Relaxed structures from a DFT study of an adlayer of atomic C on Ir(211)

They can include metastable forms and reference structures, such as a clean host or a free molecule. Learned potentials proposed many of the starting structures, and made any amorphous part.

A slab (CIr72), relaxed in rev-vdW-DF2 with the first 36 atoms held:
73
Lattice="10.5678 0 0 -2.1136 10.3543 0 0 0 25" pbc="T T F"
Ir 9.511 0.863 6
Ir 7.397 2.589 6
Ir 5.284 4.314 6
Ir 3.17 6.04 6
Ir 1.057 7.766 6
Ir -1.057 9.492 6
Ir 3.523 0 6.788
Ir 1.409 1.726 6.788
Ir -0.705 3.451 6.788
Ir 7.75 5.177 6.788
Ir 5.636 6.903 6.788
Ir 3.523 8.629 6.788
Ir 5.988 0.863 7.575
Ir 3.875 2.589 7.575
Ir 1.761 4.314 7.575
Ir -0.352 6.04 7.575
Ir 8.102 7.766 7.575
Ir 5.988 9.492 7.575
Ir 0 0 8.363
Ir 8.454 1.726 8.363
Ir 6.341 3.451 8.363
Ir 4.227 5.177 8.363
Ir 2.114 6.903 8.363
Ir 0 8.629 8.363
Ir 2.466 0.863 9.151
Ir 0.352 2.589 9.151
Ir 8.806 4.314 9.151
Ir 6.693 6.04 9.151
Ir 4.579 7.766 9.151
Ir 2.466 9.492 9.151
Ir 7.045 0 9.938
Ir 4.932 1.726 9.938
Ir 2.818 3.451 9.938
Ir 0.705 5.177 9.938
Ir -1.409 6.903 9.938
Ir 7.045 8.629 9.938
Ir 9.494 0.847 10.714
Ir 7.389 2.578 10.709
Ir 5.272 4.295 10.714
Ir 3.153 6.019 10.716
Ir 1.043 7.749 10.721
Ir -1.075 9.47 10.716
Ir 1.386 1.697 11.447
Ir 5.613 6.874 11.447
Ir 9.844 3.429 11.453
Ir 7.732 5.154 11.453
Ir 3.504 8.612 11.476
Ir 1.396 10.333 11.476
Ir 6 0.877 12.244
Ir 3.885 2.574 12.264
Ir 1.763 4.321 12.255
Ir -0.352 6.04 12.251
Ir 8.108 7.769 12.255
Ir 5.972 9.498 12.264
Ir 10.557 -0.001 13.134
Ir 8.45 1.735 13.134
Ir 6.35 3.449 13.134
Ir 4.228 5.167 13.134
Ir 2.118 6.886 13.164
Ir -0.017 8.63 13.164
Ir 2.397 0.864 13.763
Ir 0.334 2.581 13.775
Ir 8.799 4.305 13.778
Ir 6.689 6.021 13.775
Ir 4.594 7.699 13.763
Ir 2.391 9.4 13.813
Ir 2.734 3.39 14.508
Ir 0.645 5.107 14.501
Ir 9.102 6.831 14.501
Ir 7.001 8.534 14.508
Ir 4.863 1.819 14.576
Ir 5.036 10.306 14.575
C 5.358 0.091 15.241

A slab (CIr72), relaxed in rev-vdW-DF2 with the first 36 atoms held:
73
Lattice="10.5678 0 0 -2.1136 10.3543 0 0 0 25" pbc="T T F"
Ir 9.511 0.863 6
Ir 7.397 2.589 6
Ir 5.284 4.314 6
Ir 3.17 6.04 6
Ir 1.057 7.766 6
Ir -1.057 9.492 6
Ir 3.523 0 6.788
Ir 1.409 1.726 6.788
Ir -0.705 3.451 6.788
Ir 7.75 5.177 6.788
Ir 5.636 6.903 6.788
Ir 3.523 8.629 6.788
Ir 5.988 0.863 7.575
Ir 3.875 2.589 7.575
Ir 1.761 4.314 7.575
Ir -0.352 6.04 7.575
Ir 8.102 7.766 7.575
Ir 5.988 9.492 7.575
Ir 0 0 8.363
Ir 8.454 1.726 8.363
Ir 6.341 3.451 8.363
Ir 4.227 5.177 8.363
Ir 2.114 6.903 8.363
Ir 0 8.629 8.363
Ir 2.466 0.863 9.151
Ir 0.352 2.589 9.151
Ir 8.806 4.314 9.151
Ir 6.693 6.04 9.151
Ir 4.579 7.766 9.151
Ir 2.466 9.492 9.151
Ir 7.045 0 9.938
Ir 4.932 1.726 9.938
Ir 2.818 3.451 9.938
Ir 0.705 5.177 9.938
Ir -1.409 6.903 9.938
Ir 7.045 8.629 9.938
Ir 9.496 0.846 10.718
Ir 7.377 2.564 10.716
Ir 5.27 4.296 10.718
Ir 3.155 6.025 10.72
Ir 1.045 7.751 10.701
Ir -1.069 9.473 10.72
Ir 1.388 1.704 11.45
Ir 5.619 6.878 11.45
Ir 9.836 3.424 11.462
Ir 7.728 5.145 11.462
Ir 3.494 8.595 11.467
Ir 1.382 10.319 11.467
Ir 1.763 4.312 12.248
Ir -0.372 6.016 12.204
Ir 8.099 7.767 12.248
Ir 5.994 0.87 12.257
Ir 3.878 2.599 12.255
Ir 5.997 9.497 12.255
Ir 8.461 1.727 13.149
Ir 6.34 3.459 13.148
Ir 4.213 5.189 13.134
Ir -2.1 10.344 13.134
Ir 2.148 6.935 13.216
Ir 0.024 8.669 13.215
Ir 2.459 0.887 13.789
Ir 0.33 2.559 13.77
Ir 8.779 4.281 13.787
Ir 6.668 6.012 13.77
Ir 4.604 7.764 13.789
Ir 2.51 9.546 13.803
Ir 4.88 1.698 14.505
Ir 2.744 3.395 14.5
Ir 0.683 5.089 14.547
Ir 9.076 6.864 14.547
C 0.506 7.089 14.46
Ir 7.005 8.545 14.499
Ir 4.914 10.298 14.505

A slab (CIr72), relaxed in rev-vdW-DF2 with the first 36 atoms held:
73
Lattice="10.5678 0 0 -2.1136 10.3543 0 0 0 25" pbc="T T F"
Ir 9.511 0.863 6
Ir 7.397 2.589 6
Ir 5.284 4.314 6
Ir 3.17 6.04 6
Ir 1.057 7.766 6
Ir -1.057 9.492 6
Ir 3.523 0 6.788
Ir 1.409 1.726 6.788
Ir -0.705 3.451 6.788
Ir 7.75 5.177 6.788
Ir 5.636 6.903 6.788
Ir 3.523 8.629 6.788
Ir 5.988 0.863 7.575
Ir 3.875 2.589 7.575
Ir 1.761 4.314 7.575
Ir -0.352 6.04 7.575
Ir 8.102 7.766 7.575
Ir 5.988 9.492 7.575
Ir 0 0 8.363
Ir 8.454 1.726 8.363
Ir 6.341 3.451 8.363
Ir 4.227 5.177 8.363
Ir 2.114 6.903 8.363
Ir 0 8.629 8.363
Ir 2.466 0.863 9.151
Ir 0.352 2.589 9.151
Ir 8.806 4.314 9.151
Ir 6.693 6.04 9.151
Ir 4.579 7.766 9.151
Ir 2.466 9.492 9.151
Ir 7.045 0 9.938
Ir 4.932 1.726 9.938
Ir 2.818 3.451 9.938
Ir 0.705 5.177 9.938
Ir -1.409 6.903 9.938
Ir 7.045 8.629 9.938
Ir 9.495 0.843 10.722
Ir 7.378 2.571 10.713
Ir 5.269 4.294 10.718
Ir 3.156 6.022 10.72
Ir 1.04 7.747 10.718
Ir -1.07 9.469 10.713
Ir 1.387 1.697 11.459
Ir 9.839 3.424 11.459
Ir 7.729 5.154 11.455
Ir 5.618 6.883 11.463
Ir 3.507 8.607 11.463
Ir 1.391 10.33 11.455
Ir 6.001 0.86 12.27
Ir 3.882 2.598 12.26
Ir 1.767 4.321 12.254
Ir -0.344 6.048 12.26
Ir 8.097 7.777 12.27
Ir 5.993 9.497 12.261
Ir 0.001 0.001 13.12
Ir 8.455 1.727 13.12
Ir 6.342 3.448 13.14
Ir -0.003 8.629 13.14
Ir 4.232 5.183 13.155
Ir 2.118 6.909 13.155
Ir 2.453 0.855 13.776
Ir 0.35 2.585 13.778
Ir 8.801 4.3 13.776
Ir 6.682 6.01 13.767
Ir 4.558 7.739 13.774
Ir 2.439 9.474 13.767
Ir 4.861 1.659 14.507
Ir 2.76 3.38 14.501
Ir 0.647 5.106 14.501
Ir 9.108 6.82 14.507
Ir 6.935 0.037 14.619
Ir 7.104 8.528 14.619
C 6.128 9.663 15.7

A slab (C4Ir72), relaxed in rev-vdW-DF2 with the first 36 atoms held:
76
Lattice="10.5678 0 0 -2.1136 10.3543 0 0 0 25" pbc="T T F"
Ir 9.511 0.863 6
Ir 7.397 2.589 6
Ir 5.284 4.314 6
Ir 3.17 6.04 6
Ir 1.057 7.766 6
Ir -1.057 9.492 6
Ir 3.523 0 6.788
Ir 1.409 1.726 6.788
Ir -0.705 3.451 6.788
Ir 7.75 5.177 6.788
Ir 5.636 6.903 6.788
Ir 3.523 8.629 6.788
Ir 5.988 0.863 7.575
Ir 3.875 2.589 7.575
Ir 1.761 4.314 7.575
Ir -0.352 6.04 7.575
Ir 8.102 7.766 7.575
Ir 5.988 9.492 7.575
Ir 0 0 8.363
Ir 8.454 1.726 8.363
Ir 6.341 3.451 8.363
Ir 4.227 5.177 8.363
Ir 2.114 6.903 8.363
Ir 0 8.629 8.363
Ir 2.466 0.863 9.151
Ir 0.352 2.589 9.151
Ir 8.806 4.314 9.151
Ir 6.693 6.04 9.151
Ir 4.579 7.766 9.151
Ir 2.466 9.492 9.151
Ir 7.045 0 9.938
Ir 4.932 1.726 9.938
Ir 2.818 3.451 9.938
Ir 0.705 5.177 9.938
Ir -1.409 6.903 9.938
Ir 7.045 8.629 9.938
Ir 9.5 0.85 10.713
Ir 7.386 2.575 10.716
Ir 5.274 4.302 10.691
Ir 3.159 6.026 10.716
Ir 1.046 7.753 10.713
Ir -1.073 9.472 10.708
Ir 1.394 1.711 11.467
Ir -0.7 3.433 11.468
Ir 7.728 5.157 11.477
Ir 5.62 6.878 11.477
Ir 3.503 8.63 11.468
Ir 1.398 10.337 11.467
Ir 6.002 0.87 12.234
Ir 3.845 2.552 12.237
Ir 1.765 4.33 12.234
Ir 8.112 7.779 12.248
Ir -0.363 6.029 12.277
Ir 5.979 9.48 12.277
Ir 8.43 1.749 13.131
Ir 2.14 6.885 13.13
Ir -0.006 8.631 13.119
Ir -2.111 10.35 13.119
Ir 6.37 3.477 13.204
Ir 4.246 5.212 13.204
Ir 2.424 0.813 13.76
Ir 0.275 2.501 13.838
Ir 8.811 4.286 13.768
Ir 4.55 7.765 13.768
Ir 2.395 9.399 13.838
Ir 6.692 6.04 13.859
C 4.843 3.776 14.513
Ir 4.886 1.708 14.576
Ir 2.809 3.404 14.576
Ir 0.667 5.243 14.58
Ir -1.321 6.89 14.581
Ir 7.014 8.713 14.581
Ir 5.002 10.331 14.58
C 1.02 3.527 15.342
C 3.25 10.335 15.342
C 7.501 7.031 15.363

A slab (C4Ir72), relaxed in rev-vdW-DF2 with the first 36 atoms held:
76
Lattice="10.5678 0 0 -2.1136 10.3543 0 0 0 25" pbc="T T F"
Ir 9.511 0.863 6
Ir 7.397 2.589 6
Ir 5.284 4.314 6
Ir 3.17 6.04 6
Ir 1.057 7.766 6
Ir -1.057 9.492 6
Ir 3.523 0 6.788
Ir 1.409 1.726 6.788
Ir -0.705 3.451 6.788
Ir 7.75 5.177 6.788
Ir 5.636 6.903 6.788
Ir 3.523 8.629 6.788
Ir 5.988 0.863 7.575
Ir 3.875 2.589 7.575
Ir 1.761 4.314 7.575
Ir -0.352 6.04 7.575
Ir 8.102 7.766 7.575
Ir 5.988 9.492 7.575
Ir 0 0 8.363
Ir 8.454 1.726 8.363
Ir 6.341 3.451 8.363
Ir 4.227 5.177 8.363
Ir 2.114 6.903 8.363
Ir 0 8.629 8.363
Ir 2.466 0.863 9.151
Ir 0.352 2.589 9.151
Ir 8.806 4.314 9.151
Ir 6.693 6.04 9.151
Ir 4.579 7.766 9.151
Ir 2.466 9.492 9.151
Ir 7.045 0 9.938
Ir 4.932 1.726 9.938
Ir 2.818 3.451 9.938
Ir 0.705 5.177 9.938
Ir -1.409 6.903 9.938
Ir 7.045 8.629 9.938
Ir 9.504 0.854 10.727
Ir 7.386 2.573 10.694
Ir 5.267 4.292 10.717
Ir 3.166 6.035 10.709
Ir 1.038 7.745 10.717
Ir -1.07 9.477 10.694
Ir 1.386 1.71 11.484
Ir 9.853 3.426 11.485
Ir 7.72 5.147 11.455
Ir 5.616 6.897 11.483
Ir 3.52 8.607 11.483
Ir 1.386 10.319 11.455
Ir 5.984 0.833 12.217
Ir 1.776 4.333 12.246
Ir 8.074 7.755 12.217
Ir 5.995 9.499 12.224
Ir 3.853 2.597 12.257
Ir -0.34 6.02 12.257
Ir 4.238 5.181 13.118
Ir 2.115 6.914 13.118
Ir 0.012 0.027 13.222
Ir 8.478 1.744 13.223
Ir 6.37 3.491 13.173
Ir 0.032 8.666 13.175
Ir 2.527 0.862 13.778
Ir 8.793 4.375 13.778
Ir 6.7 6.009 13.781
Ir 2.434 9.493 13.782
Ir 0.334 2.566 13.851
Ir 4.509 7.679 13.88
C 6.891 2.035 14.508
C -1.497 8.883 14.509
Ir 4.911 1.71 14.563
Ir 2.938 3.431 14.581
Ir 0.66 5.29 14.581
Ir 9.148 6.879 14.562
Ir 7.032 8.566 14.589
Ir 4.872 10.328 14.589
C 1.173 3.593 15.309
C 5.275 8.617 15.418

A slab (C4Ir72), relaxed in rev-vdW-DF2 with the first 36 atoms held:
76
Lattice="10.5678 0 0 -2.1136 10.3543 0 0 0 25" pbc="T T F"
Ir 9.511 0.863 6
Ir 7.397 2.589 6
Ir 5.284 4.314 6
Ir 3.17 6.04 6
Ir 1.057 7.766 6
Ir -1.057 9.492 6
Ir 3.523 0 6.788
Ir 1.409 1.726 6.788
Ir -0.705 3.451 6.788
Ir 7.75 5.177 6.788
Ir 5.636 6.903 6.788
Ir 3.523 8.629 6.788
Ir 5.988 0.863 7.575
Ir 3.875 2.589 7.575
Ir 1.761 4.314 7.575
Ir -0.352 6.04 7.575
Ir 8.102 7.766 7.575
Ir 5.988 9.492 7.575
Ir 0 0 8.363
Ir 8.454 1.726 8.363
Ir 6.341 3.451 8.363
Ir 4.227 5.177 8.363
Ir 2.114 6.903 8.363
Ir 0 8.629 8.363
Ir 2.466 0.863 9.151
Ir 0.352 2.589 9.151
Ir 8.806 4.314 9.151
Ir 6.693 6.04 9.151
Ir 4.579 7.766 9.151
Ir 2.466 9.492 9.151
Ir 7.045 0 9.938
Ir 4.932 1.726 9.938
Ir 2.818 3.451 9.938
Ir 0.705 5.177 9.938
Ir -1.409 6.903 9.938
Ir 7.045 8.629 9.938
Ir 9.503 0.857 10.717
Ir 7.378 2.568 10.695
Ir 5.268 4.3 10.719
Ir 3.162 6.034 10.717
Ir 1.037 7.746 10.695
Ir -1.073 9.477 10.719
Ir 1.39 1.726 11.473
Ir 9.846 3.423 11.494
Ir 7.722 5.141 11.454
Ir 5.617 6.903 11.473
Ir 3.505 8.6 11.494
Ir 1.382 10.319 11.454
Ir 5.983 0.829 12.222
Ir 3.854 2.594 12.249
Ir 1.78 4.32 12.239
Ir -0.358 6.006 12.222
Ir 8.081 7.771 12.249
Ir 6.007 9.497 12.239
Ir 10.557 0.015 13.131
Ir 4.217 5.192 13.131
Ir 8.466 1.754 13.203
Ir 6.352 3.513 13.176
Ir 2.126 6.931 13.204
Ir 0.011 8.69 13.176
Ir 2.485 0.84 13.767
Ir 8.787 4.364 13.793
Ir 6.712 6.018 13.767
Ir 2.447 9.541 13.793
Ir 0.335 2.515 13.859
Ir 4.562 7.692 13.859
C 6.883 2.05 14.494
C 0.543 7.227 14.495
Ir 4.911 1.71 14.564
Ir 2.959 3.398 14.587
Ir 0.667 5.153 14.593
Ir 9.139 6.887 14.564
Ir 7.187 8.575 14.587
Ir 4.895 10.33 14.593
C 1.209 3.451 15.35
C 5.436 8.627 15.35

A slab (C4Ir72), relaxed in rev-vdW-DF2 with the first 36 atoms held:
76
Lattice="10.5678 0 0 -2.1136 10.3543 0 0 0 25" pbc="T T F"
Ir 9.511 0.863 6
Ir 7.397 2.589 6
Ir 5.284 4.314 6
Ir 3.17 6.04 6
Ir 1.057 7.766 6
Ir -1.057 9.492 6
Ir 3.523 0 6.788
Ir 1.409 1.726 6.788
Ir -0.705 3.451 6.788
Ir 7.75 5.177 6.788
Ir 5.636 6.903 6.788
Ir 3.523 8.629 6.788
Ir 5.988 0.863 7.575
Ir 3.875 2.589 7.575
Ir 1.761 4.314 7.575
Ir -0.352 6.04 7.575
Ir 8.102 7.766 7.575
Ir 5.988 9.492 7.575
Ir 0 0 8.363
Ir 8.454 1.726 8.363
Ir 6.341 3.451 8.363
Ir 4.227 5.177 8.363
Ir 2.114 6.903 8.363
Ir 0 8.629 8.363
Ir 2.466 0.863 9.151
Ir 0.352 2.589 9.151
Ir 8.806 4.314 9.151
Ir 6.693 6.04 9.151
Ir 4.579 7.766 9.151
Ir 2.466 9.492 9.151
Ir 7.045 0 9.938
Ir 4.932 1.726 9.938
Ir 2.818 3.451 9.938
Ir 0.705 5.177 9.938
Ir -1.409 6.903 9.938
Ir 7.045 8.629 9.938
Ir 9.497 0.843 10.714
Ir 7.387 2.574 10.693
Ir 5.276 4.303 10.715
Ir 3.158 6.021 10.712
Ir 1.042 7.745 10.706
Ir -1.064 9.482 10.707
Ir 3.501 8.605 11.448
Ir 1.412 1.705 11.469
Ir 9.837 3.426 11.468
Ir 7.731 5.157 11.503
Ir 5.631 6.893 11.462
Ir 1.396 10.344 11.478
Ir 5.949 0.851 12.221
Ir 3.88 2.602 12.233
Ir 1.752 4.299 12.274
Ir -0.356 6.063 12.263
Ir 8.116 7.768 12.26
Ir 5.992 9.468 12.252
Ir 0.005 0.005 13.115
Ir 4.236 5.163 13.126
Ir 2.118 6.913 13.106
Ir 0 8.617 13.122
Ir 8.5 1.74 13.187
Ir 6.358 3.457 13.232
Ir 0.358 2.553 13.765
Ir 8.831 4.282 13.843
Ir 6.594 6.015 13.828
Ir 4.517 7.754 13.752
Ir 2.463 9.426 13.77
Ir 2.391 0.768 13.85
C 6.959 1.946 14.499
Ir 4.904 1.65 14.591
Ir 2.778 3.489 14.578
Ir 0.859 5.173 14.584
Ir -1.417 6.94 14.632
Ir 6.952 8.817 14.59
Ir 4.871 10.307 14.561
C -0.878 5.205 15.344
C 7.318 7.103 15.288
C 3.127 1.782 15.365

A slab (C6Ir72), relaxed in rev-vdW-DF2 with the first 36 atoms held:
78
Lattice="10.5678 0 0 -2.1136 10.3543 0 0 0 25" pbc="T T F"
Ir 9.511 0.863 6
Ir 7.397 2.589 6
Ir 5.284 4.314 6
Ir 3.17 6.04 6
Ir 1.057 7.766 6
Ir -1.057 9.492 6
Ir 3.523 0 6.788
Ir 1.409 1.726 6.788
Ir -0.705 3.451 6.788
Ir 7.75 5.177 6.788
Ir 5.636 6.903 6.788
Ir 3.523 8.629 6.788
Ir 5.988 0.863 7.575
Ir 3.875 2.589 7.575
Ir 1.761 4.314 7.575
Ir -0.352 6.04 7.575
Ir 8.102 7.766 7.575
Ir 5.988 9.492 7.575
Ir 0 0 8.363
Ir 8.454 1.726 8.363
Ir 6.341 3.451 8.363
Ir 4.227 5.177 8.363
Ir 2.114 6.903 8.363
Ir 0 8.629 8.363
Ir 2.466 0.863 9.151
Ir 0.352 2.589 9.151
Ir 8.806 4.314 9.151
Ir 6.693 6.04 9.151
Ir 4.579 7.766 9.151
Ir 2.466 9.492 9.151
Ir 7.045 0 9.938
Ir 4.932 1.726 9.938
Ir 2.818 3.451 9.938
Ir 0.705 5.177 9.938
Ir -1.409 6.903 9.938
Ir 7.045 8.629 9.938
Ir 9.502 0.853 10.694
Ir 7.382 2.57 10.723
Ir 5.275 4.304 10.694
Ir 3.155 6.021 10.723
Ir 1.048 7.755 10.694
Ir -1.072 9.473 10.723
Ir 1.385 1.709 11.483
Ir 9.852 3.425 11.483
Ir 7.726 5.16 11.483
Ir 5.625 6.876 11.483
Ir 3.499 8.612 11.483
Ir 1.397 10.328 11.483
Ir 5.991 0.866 12.222
Ir 3.852 2.56 12.23
Ir 1.764 4.317 12.222
Ir -0.376 6.012 12.231
Ir 8.104 7.769 12.222
Ir 5.965 9.463 12.231
Ir 0.036 0.025 13.181
Ir 8.471 1.766 13.181
Ir 6.376 3.476 13.181
Ir 4.244 5.217 13.181
Ir 2.15 6.928 13.181
Ir 0.017 8.669 13.181
Ir 2.462 0.858 13.786
Ir 8.803 4.31 13.786
Ir 4.576 7.761 13.786
Ir 0.342 2.576 13.908
Ir 6.683 6.028 13.908
Ir 2.456 9.479 13.908
C 9.088 0.344 14.509
C 4.861 3.796 14.509
C 0.633 7.247 14.509
Ir 4.913 1.743 14.596
Ir 2.838 3.437 14.596
Ir 0.686 5.194 14.596
Ir -1.389 6.888 14.596
Ir 7.026 8.646 14.596
Ir 4.952 10.34 14.597
C 5.323 0.048 15.463
C 1.095 3.499 15.463
C 7.436 6.95 15.463

A slab (C6Ir72), relaxed in rev-vdW-DF2 with the first 36 atoms held:
78
Lattice="10.5678 0 0 -2.1136 10.3543 0 0 0 25" pbc="T T F"
Ir 9.511 0.863 6
Ir 7.397 2.589 6
Ir 5.284 4.314 6
Ir 3.17 6.04 6
Ir 1.057 7.766 6
Ir -1.057 9.492 6
Ir 3.523 0 6.788
Ir 1.409 1.726 6.788
Ir -0.705 3.451 6.788
Ir 7.75 5.177 6.788
Ir 5.636 6.903 6.788
Ir 3.523 8.629 6.788
Ir 5.988 0.863 7.575
Ir 3.875 2.589 7.575
Ir 1.761 4.314 7.575
Ir -0.352 6.04 7.575
Ir 8.102 7.766 7.575
Ir 5.988 9.492 7.575
Ir 0 0 8.363
Ir 8.454 1.726 8.363
Ir 6.341 3.451 8.363
Ir 4.227 5.177 8.363
Ir 2.114 6.903 8.363
Ir 0 8.629 8.363
Ir 2.466 0.863 9.151
Ir 0.352 2.589 9.151
Ir 8.806 4.314 9.151
Ir 6.693 6.04 9.151
Ir 4.579 7.766 9.151
Ir 2.466 9.492 9.151
Ir 7.045 0 9.938
Ir 4.932 1.726 9.938
Ir 2.818 3.451 9.938
Ir 0.705 5.177 9.938
Ir -1.409 6.903 9.938
Ir 7.045 8.629 9.938
Ir 9.506 0.854 10.72
Ir 7.379 2.566 10.691
Ir 5.276 4.308 10.72
Ir 3.166 6.031 10.72
Ir 1.038 7.743 10.691
Ir -1.065 9.485 10.72
Ir 1.409 1.726 11.494
Ir 9.848 3.426 11.471
Ir 7.728 5.157 11.471
Ir 5.636 6.903 11.494
Ir 3.507 8.603 11.471
Ir 1.388 10.334 11.471
Ir 5.961 0.829 12.233
Ir 3.862 2.617 12.243
Ir 1.792 4.308 12.243
Ir -0.38 6.006 12.233
Ir 8.09 7.794 12.243
Ir 6.019 9.485 12.243
Ir 8.48 1.742 13.165
Ir 6.351 3.479 13.165
Ir 4.217 5.165 13.15
Ir 2.139 6.919 13.165
Ir 0.011 8.657 13.165
Ir 8.444 10.342 13.15
Ir 8.809 4.317 13.773
Ir 2.469 9.495 13.773
Ir 2.426 0.794 13.858
Ir 0.293 2.536 13.858
Ir 6.654 5.971 13.858
Ir 4.52 7.713 13.858
C 7.011 2.116 14.521
C 0.671 7.293 14.52
Ir 7.018 0.034 14.577
Ir 4.971 1.705 14.577
Ir 2.81 3.441 14.641
Ir 0.677 5.211 14.577
Ir -1.37 6.882 14.577
Ir 7.037 8.619 14.641
C 3.235 1.675 15.395
C 0.994 3.505 15.395
C 7.463 6.852 15.395
C 5.221 8.682 15.395

A slab (C6Ir72), relaxed in rev-vdW-DF2 with the first 36 atoms held:
78
Lattice="10.5678 0 0 -2.1136 10.3543 0 0 0 25" pbc="T T F"
Ir 9.511 0.863 6
Ir 7.397 2.589 6
Ir 5.284 4.314 6
Ir 3.17 6.04 6
Ir 1.057 7.766 6
Ir -1.057 9.492 6
Ir 3.523 0 6.788
Ir 1.409 1.726 6.788
Ir -0.705 3.451 6.788
Ir 7.75 5.177 6.788
Ir 5.636 6.903 6.788
Ir 3.523 8.629 6.788
Ir 5.988 0.863 7.575
Ir 3.875 2.589 7.575
Ir 1.761 4.314 7.575
Ir -0.352 6.04 7.575
Ir 8.102 7.766 7.575
Ir 5.988 9.492 7.575
Ir 0 0 8.363
Ir 8.454 1.726 8.363
Ir 6.341 3.451 8.363
Ir 4.227 5.177 8.363
Ir 2.114 6.903 8.363
Ir 0 8.629 8.363
Ir 2.466 0.863 9.151
Ir 0.352 2.589 9.151
Ir 8.806 4.314 9.151
Ir 6.693 6.04 9.151
Ir 4.579 7.766 9.151
Ir 2.466 9.492 9.151
Ir 7.045 0 9.938
Ir 4.932 1.726 9.938
Ir 2.818 3.451 9.938
Ir 0.705 5.177 9.938
Ir -1.409 6.903 9.938
Ir 7.045 8.629 9.938
Ir 9.5 0.847 10.691
Ir 7.385 2.567 10.719
Ir 5.281 4.313 10.685
Ir 3.147 6.017 10.714
Ir 1.047 7.754 10.693
Ir -1.066 9.477 10.723
Ir 1.397 1.706 11.475
Ir 9.841 3.427 11.462
Ir 7.726 5.156 11.497
Ir 5.632 6.886 11.479
Ir 3.493 8.61 11.473
Ir 1.402 10.333 11.501
Ir 5.982 0.88 12.234
Ir 3.876 2.572 12.218
Ir -0.378 6.036 12.222
Ir 8.103 7.769 12.22
Ir 5.968 9.469 12.232
Ir 1.77 4.3 12.257
Ir 4.253 5.253 13.144
Ir 0.002 0.014 13.161
Ir 8.478 1.773 13.183
Ir 6.38 3.461 13.207
Ir 2.166 6.938 13.167
Ir 0.018 8.627 13.196
Ir 2.369 0.808 13.826
Ir 0.367 2.644 13.791
Ir 8.849 4.299 13.799
Ir 4.58 7.772 13.785
Ir 6.687 6.032 13.918
Ir 2.485 9.477 13.894
C 4.815 3.821 14.386
C 9.099 0.36 14.523
C 0.634 7.161 14.506
Ir 7.074 0.008 14.595
Ir 0.695 5.165 14.574
Ir 9.165 6.863 14.608
Ir 7.018 8.651 14.603
Ir 4.847 1.731 14.716
Ir 2.755 3.585 14.681
C 2.925 1.796 15.356
C 7.427 6.965 15.477
C 3.243 10.31 15.473

A slab (C6Ir72), relaxed in rev-vdW-DF2 with the first 36 atoms held:
78
Lattice="10.5678 0 0 -2.1136 10.3543 0 0 0 25" pbc="T T F"
Ir 9.511 0.863 6
Ir 7.397 2.589 6
Ir 5.284 4.314 6
Ir 3.17 6.04 6
Ir 1.057 7.766 6
Ir -1.057 9.492 6
Ir 3.523 0 6.788
Ir 1.409 1.726 6.788
Ir -0.705 3.451 6.788
Ir 7.75 5.177 6.788
Ir 5.636 6.903 6.788
Ir 3.523 8.629 6.788
Ir 5.988 0.863 7.575
Ir 3.875 2.589 7.575
Ir 1.761 4.314 7.575
Ir -0.352 6.04 7.575
Ir 8.102 7.766 7.575
Ir 5.988 9.492 7.575
Ir 0 0 8.363
Ir 8.454 1.726 8.363
Ir 6.341 3.451 8.363
Ir 4.227 5.177 8.363
Ir 2.114 6.903 8.363
Ir 0 8.629 8.363
Ir 2.466 0.863 9.151
Ir 0.352 2.589 9.151
Ir 8.806 4.314 9.151
Ir 6.693 6.04 9.151
Ir 4.579 7.766 9.151
Ir 2.466 9.492 9.151
Ir 7.045 0 9.938
Ir 4.932 1.726 9.938
Ir 2.818 3.451 9.938
Ir 0.705 5.177 9.938
Ir -1.409 6.903 9.938
Ir 7.045 8.629 9.938
Ir 9.5 0.85 10.724
Ir 7.389 2.575 10.691
Ir 5.268 4.297 10.717
Ir 3.163 6.031 10.715
Ir 1.043 7.746 10.717
Ir -1.068 9.481 10.691
Ir 1.403 1.706 11.499
Ir 9.846 3.441 11.499
Ir 7.727 5.151 11.471
Ir 5.622 6.901 11.467
Ir 3.524 8.614 11.467
Ir 1.388 10.327 11.471
Ir 5.963 0.828 12.231
Ir 3.864 2.611 12.244
Ir -0.328 6.034 12.244
Ir 8.073 7.734 12.231
Ir 5.993 9.496 12.213
Ir 1.77 4.325 12.269
Ir 4.235 5.167 13.119
Ir 2.102 6.909 13.119
Ir 0.01 0.035 13.203
Ir 8.487 1.742 13.203
Ir 6.358 3.474 13.168
Ir 0.019 8.65 13.167
Ir 6.647 6.022 13.767
Ir 2.458 9.443 13.767
Ir 2.494 0.824 13.879
Ir 0.33 2.561 13.851
Ir 8.763 4.335 13.879
Ir 4.503 7.672 13.87
C 7.012 2.055 14.521
C -1.503 9.007 14.521
Ir 5 1.684 14.585
Ir 2.881 3.461 14.641
Ir 0.701 5.24 14.641
Ir 9.105 6.962 14.585
Ir 7.023 8.594 14.578
Ir 4.902 10.326 14.578
C 3.282 1.693 15.433
C 1.091 3.493 15.365
C 9.456 5.28 15.433
C 5.267 8.607 15.412
